Relaxed structures: P-4m2 Ga2AsP(112) [zincblende (110)] on R-3m KErTe2(10-14)

3 cells of Ga2AsP(112) on 3 of KErTe2(10-14), with [20-1] along [20-2-1]; the film is strained by −0.1% and −2.1% in the plane and +0.7% along its normal. The learned potential PET-MAD placed the film on the substrate, for up to three pairs of terminations. DFT then relaxed up to 6 Å on each side of the interface, with the rest of the substrate held and the rest of the film rigid, and the same atoms of each slab alone.

The interface (36 As, 18 Er, 72 Ga, 18 K, 36 P and 36 Te atoms), relaxed in r2SCAN+rVV10:
216
Lattice="0 9.585 0 -13.2855 0 0 0 0 56" pbc="T T F"
Te -8.856 1.958 7.235
Te -4.427 1.958 7.235
Te 0.001 1.958 7.235
K -11.068 8.835 7.373
K -6.639 8.835 7.373
K -2.211 8.835 7.373
Te -8.858 6.11 7.629
Te -4.43 6.11 7.629
Te -0.001 6.11 7.629
Er -11.072 3.94 7.751
Er -6.644 3.94 7.751
Er -2.215 3.94 7.751
K -8.857 1.347 10.714
K -4.428 1.347 10.714
K 0 1.347 10.714
Te -11.074 4.013 10.723
Te -6.645 4.013 10.723
Te -2.217 4.013 10.723
Er -8.86 6.192 10.736
Er -4.432 6.192 10.736
Er -0.003 6.192 10.736
Te -11.073 8.303 10.901
Te -6.645 8.303 10.901
Te -2.216 8.303 10.901
Te -8.857 6.12 13.854
Te -4.428 6.12 13.854
Te 0 6.12 13.854
K -11.071 3.447 14.028
K -6.643 3.447 14.028
K -2.214 3.447 14.028
Er -11.071 8.239 14.028
Er -6.643 8.239 14.028
Er -2.214 8.239 14.028
Te -8.857 0.774 14.203
Te -4.428 0.774 14.203
Te 0 0.774 14.203
Te -11.071 8.166 17.098
Te -6.643 8.166 17.098
Te -2.214 8.166 17.098
Er -8.857 0.7 17.272
Er -4.428 0.7 17.272
Er 0 0.7 17.272
K -8.857 5.493 17.272
K -4.428 5.493 17.272
K 0 5.493 17.272
Te -11.071 2.82 17.447
Te -6.643 2.82 17.447
Te -2.214 2.82 17.447
Te -4.407 0.643 20.276
Te -8.904 0.664 20.329
Te -13.266 0.662 20.382
Er -6.645 2.754 20.456
Er -2.175 2.792 20.489
K -11.063 7.559 20.536
K -6.667 7.585 20.54
Er -11.116 2.812 20.579
K -2.202 7.587 20.614
Te -4.45 4.909 20.697
Te -8.823 4.87 20.789
Te -0.021 4.958 20.915
Te -6.609 2.471 23.4
Te -2.169 2.566 23.464
K -4.448 9.528 23.55
K -8.921 0.089 23.723
Te -11.209 2.737 23.701
Er -4.415 4.514 23.701
Er -8.811 4.491 23.862
Te -10.694 6.815 23.954
Er -0.123 4.816 24.135
K -13.128 9.465 24.234
Te -2.459 6.809 24.301
Te -6.657 6.803 24.483
Ga -5.476 4.051 26.42
As -7.975 3.527 26.537
P -10.325 0.284 26.591
As -3.748 0.351 26.567
As -12.679 6.559 26.64
P -1.279 3.57 26.658
Ga -10.46 7.517 26.679
Ga -3.51 7.521 26.749
P -5.657 6.5 26.782
Ga -8.27 1.231 27.115
Ga -1.675 1.334 27.135
Ga -12.54 4.313 27.401
Ga -11.237 0.998 28.645
As -9.13 6.614 28.553
Ga -6.884 7.488 28.565
As -0.23 0.184 28.682
P -6.871 0.259 28.713
Ga -4.629 1.006 28.743
As -4.675 3.414 28.672
Ga -8.926 4.203 28.668
Ga -2.436 4.293 28.655
P -2.52 6.638 28.716
Ga -0.304 7.312 28.762
P -11.129 3.351 28.865
As -5.827 6.621 30.622
As -10.193 0.189 30.678
P -3.545 0.216 30.687
Ga -1.33 0.993 30.724
Ga -7.954 1.073 30.664
P -7.937 3.435 30.679
As -1.34 3.421 30.657
Ga -5.721 4.192 30.7
Ga -12.371 4.251 30.687
P -12.393 6.614 30.679
Ga -10.155 7.356 30.664
Ga -3.575 7.447 30.664
As -6.867 0.215 32.646
Ga -4.617 1.048 32.612
As -11.295 3.41 32.646
Ga -9.045 4.243 32.612
As -2.438 6.605 32.646
Ga -0.188 7.438 32.612
P -0.215 0.216 32.651
Ga -11.287 0.989 32.685
P -4.644 3.411 32.651
Ga -2.43 4.184 32.685
P -9.072 6.606 32.651
Ga -6.858 7.379 32.685
P -10.185 0.208 34.627
As -3.551 0.207 34.621
Ga -1.301 1.04 34.587
As -7.979 3.402 34.621
P -1.328 3.403 34.627
Ga -5.73 4.235 34.587
As -12.408 6.597 34.621
P -5.757 6.598 34.627
Ga -10.158 7.43 34.587
Ga -7.971 0.981 34.661
Ga -12.4 4.176 34.661
Ga -3.543 7.371 34.661
P -6.87 0.2 36.602
As -0.235 0.199 36.597
Ga -11.271 1.032 36.563
Ga -4.655 0.973 36.636
P -11.298 3.395 36.602
As -4.664 3.394 36.597
Ga -9.084 4.168 36.636
Ga -2.414 4.226 36.563
As -9.092 6.589 36.597
P -2.441 6.59 36.602
Ga -6.842 7.421 36.563
Ga -0.227 7.363 36.636
Ga -7.955 1.023 38.538
Ga -12.384 4.218 38.538
Ga -3.527 7.413 38.538
As -10.205 0.191 38.572
P -3.554 0.192 38.578
Ga -1.34 0.965 38.612
P -7.982 3.387 38.578
As -1.348 3.386 38.572
Ga -5.768 4.16 38.612
P -12.411 6.582 38.578
As -5.777 6.581 38.572
Ga -10.197 7.355 38.612
As -6.889 0.182 40.548
Ga -4.639 1.015 40.514
As -11.318 3.377 40.548
Ga -9.068 4.21 40.514
As -2.461 6.572 40.548
Ga -0.211 7.405 40.514
P -0.238 0.184 40.553
Ga -11.309 0.957 40.587
P -4.667 3.379 40.553
Ga -2.453 4.152 40.587
P -9.095 6.574 40.553
Ga -6.881 7.346 40.587
P -10.208 0.176 42.529
As -3.574 0.174 42.523
Ga -1.324 1.007 42.489
As -8.002 3.369 42.523
P -1.351 3.371 42.529
Ga -5.752 4.202 42.489
As -12.431 6.564 42.523
P -5.779 6.566 42.529
Ga -10.181 7.397 42.489
Ga -7.994 0.948 42.563
Ga -12.422 4.143 42.563
Ga -3.565 7.338 42.563
P -6.909 0.181 44.522
As -0.271 0.198 44.511
Ga -11.288 1.007 44.454
Ga -4.696 0.969 44.503
P -11.337 3.376 44.522
As -4.699 3.393 44.511
Ga -9.125 4.164 44.503
Ga -2.431 4.202 44.454
As -9.128 6.588 44.511
P -2.48 6.571 44.522
Ga -6.86 7.397 44.454
Ga -0.268 7.359 44.503
P -3.58 0.164 46.434
P -8.009 3.359 46.434
P -12.437 6.554 46.434
As -10.207 0.176 46.471
Ga -7.939 0.995 46.534
As -1.35 3.371 46.471
Ga -12.367 4.19 46.534
As -5.779 6.566 46.471
Ga -3.51 7.385 46.534
Ga -1.376 0.945 46.571
Ga -5.804 4.14 46.571
Ga -10.233 7.335 46.571
Ga -4.95 1.191 48.014
Ga -9.379 4.386 48.014
Ga -0.521 7.581 48.014
Ga -11.682 1.211 48.05
Ga -2.825 4.406 48.05
Ga -7.253 7.601 48.05
P -0.411 0.232 48.617
P -4.84 3.427 48.617
P -9.268 6.622 48.617
As -7.052 0.309 48.741
As -11.481 3.504 48.741
As -2.624 6.699 48.741

The strained slab of P-4m2 Ga2AsP(112) [zincblende (110)] alone (36 As, 72 Ga and 36 P atoms), relaxed in r2SCAN+rVV10:
144
Lattice="0 9.585 0 -13.2855 0 0 0 0 35.84" pbc="T T F"
As -3.742 0.331 6.767
As -8.17 3.527 6.767
As -12.599 6.722 6.767
P -10.313 0.366 6.891
P -1.456 3.561 6.891
P -5.884 6.756 6.891
Ga -8.263 1.239 7.493
Ga -1.674 1.325 7.457
Ga -12.692 4.434 7.493
Ga -6.102 4.52 7.457
Ga -3.834 7.628 7.492
Ga -10.531 7.715 7.457
Ga -11.273 1.09 8.936
Ga -2.416 4.285 8.936
Ga -6.844 7.48 8.936
As -0.236 0.233 9.034
Ga -4.64 0.996 8.974
As -4.664 3.428 9.034
Ga -9.069 4.191 8.974
As -9.093 6.623 9.034
Ga -0.212 7.386 8.974
P -6.865 0.253 9.074
P -11.293 3.448 9.074
P -2.437 6.643 9.073
As -10.223 0.253 10.992
P -3.561 0.259 10.989
Ga -7.968 1.089 11.002
As -1.366 3.448 10.992
P -7.99 3.454 10.989
Ga -12.396 4.284 11.002
P -12.418 6.649 10.989
As -5.794 6.643 10.992
Ga -3.539 7.479 11.002
Ga -1.336 1.023 11.055
Ga -5.765 4.218 11.055
Ga -10.193 7.413 11.055
Ga -4.626 1.073 12.944
Ga -9.055 4.268 12.944
Ga -0.198 7.463 12.944
As -6.876 0.24 12.978
P -0.225 0.242 12.983
Ga -11.296 1.014 13.018
As -11.305 3.435 12.978
P -4.653 3.437 12.983
Ga -2.439 4.209 13.018
P -9.082 6.632 12.983
As -2.447 6.63 12.978
Ga -6.868 7.404 13.018
Ga -1.31 1.065 14.919
Ga -5.739 4.26 14.919
Ga -10.168 7.455 14.919
P -10.195 0.233 14.959
As -3.56 0.232 14.954
Ga -7.981 1.006 14.993
As -7.989 3.427 14.954
P -1.338 3.428 14.959
Ga -12.409 4.201 14.993
As -12.417 6.622 14.954
P -5.766 6.623 14.959
Ga -3.552 7.396 14.993
P -6.879 0.225 16.935
As -0.245 0.224 16.929
Ga -11.28 1.057 16.895
P -11.307 3.42 16.935
As -4.673 3.419 16.929
Ga -2.423 4.252 16.895
As -9.102 6.614 16.929
P -2.45 6.615 16.935
Ga -6.852 7.447 16.895
Ga -4.665 0.998 16.969
Ga -9.093 4.193 16.969
Ga -0.236 7.388 16.969
As -10.214 0.216 18.905
P -3.563 0.217 18.91
Ga -7.965 1.048 18.87
Ga -1.349 0.99 18.944
P -7.992 3.412 18.91
As -1.357 3.411 18.905
Ga -12.393 4.243 18.87
Ga -5.778 4.185 18.944
P -12.42 6.607 18.91
As -5.786 6.606 18.905
Ga -10.206 7.38 18.944
Ga -3.536 7.438 18.87
Ga -4.649 1.04 20.846
Ga -9.077 4.235 20.846
Ga -0.22 7.43 20.846
As -6.899 0.207 20.88
P -0.247 0.209 20.886
Ga -11.319 0.982 20.92
As -11.327 3.402 20.88
P -4.676 3.404 20.886
Ga -2.462 4.177 20.92
P -9.104 6.599 20.886
As -2.47 6.598 20.88
Ga -6.89 7.372 20.92
Ga -1.333 1.032 22.822
Ga -5.762 4.227 22.822
Ga -10.19 7.422 22.822
P -10.217 0.201 22.861
As -3.583 0.199 22.856
Ga -8.003 0.973 22.895
As -8.011 3.394 22.856
P -1.36 3.396 22.861
Ga -12.432 4.168 22.895
As -12.44 6.589 22.856
P -5.789 6.591 22.861
Ga -3.575 7.363 22.895
As -0.28 0.223 24.843
Ga -11.297 1.032 24.787
Ga -4.706 0.995 24.835
As -4.709 3.418 24.843
Ga -9.134 4.189 24.835
Ga -2.441 4.228 24.787
As -9.137 6.613 24.843
Ga -6.869 7.423 24.787
Ga -0.277 7.385 24.835
P -6.918 0.206 24.854
P -11.346 3.401 24.854
P -2.489 6.596 24.854
As -10.217 0.201 26.803
P -3.59 0.189 26.766
P -8.018 3.384 26.766
As -1.36 3.396 26.803
P -12.447 6.579 26.766
As -5.788 6.591 26.803
Ga -7.948 1.02 26.867
Ga -1.385 0.97 26.903
Ga -12.377 4.215 26.867
Ga -5.814 4.165 26.903
Ga -10.242 7.36 26.903
Ga -3.519 7.41 26.867
Ga -4.959 1.216 28.347
Ga -9.388 4.411 28.347
Ga -0.531 7.606 28.347
Ga -11.691 1.236 28.382
Ga -2.834 4.431 28.382
Ga -7.263 7.626 28.382
P -0.421 0.257 28.95
P -4.849 3.452 28.95
P -9.277 6.647 28.95
As -7.062 0.334 29.073
As -11.49 3.529 29.073
As -2.633 6.724 29.073
